Relaxed crystal structures

HgZnTe2 (P-4m2), relaxed in r2SCAN+rVV10:
{"group": "P-4m2", "cell": {"a": 4.439, "c": 6.341}, "sites": [["Hg", "1a", 0, 0, 0], ["Zn", "1c", 0.5, 0.5, 0.5], ["Te", "2g", 0, 0.5, 0.2717]]}

HgZnTe2 (P-4m2), relaxed in PBEsol:
{"group": "P-4m2", "cell": {"a": 4.432, "c": 6.318}, "sites": [["Hg", "1a", 0, 0, 0], ["Zn", "1c", 0.5, 0.5, 0.5], ["Te", "2g", 0, 0.5, 0.2712]]}

RbCeTe2 (R-3m), relaxed in PBEsol:
{"group": "R-3m", "cell": {"a": 4.606, "c": 25.156}, "sites": [["Rb", "3a", 0, 0, 0], ["Ce", "3b", 0, 0, 0.5], ["Te", "6c", 0, 0, 0.2353]]}
